Relaxed crystal structures

CaMgTe2 (P-421m), relaxed in r2SCAN:
{"group": "P-42_1m", "cell": {"a": 7.366, "c": 4.753}, "sites": [["Mg", "2a", 0, 0, 0], ["Ca", "2c", 0, 0.5, 0.735], ["Te", "4e", 0.2042, 0.7042, 0.24]]}

CaMgTe2 (Pna21), relaxed in r2SCAN:
{"group": "Pna2_1", "cell": {"a": 8.44, "b": 10.543, "c": 6.478}, "sites": [["Ca", "4a", 0.0843, 0.623, 0.997], ["Mg", "4a", 0.0783, 0.1288, 0.0505], ["Te", "4a", 0.056, 0.1101, 0.4878], ["Te", "4a", 0.0874, 0.6391, 0.4926]]}
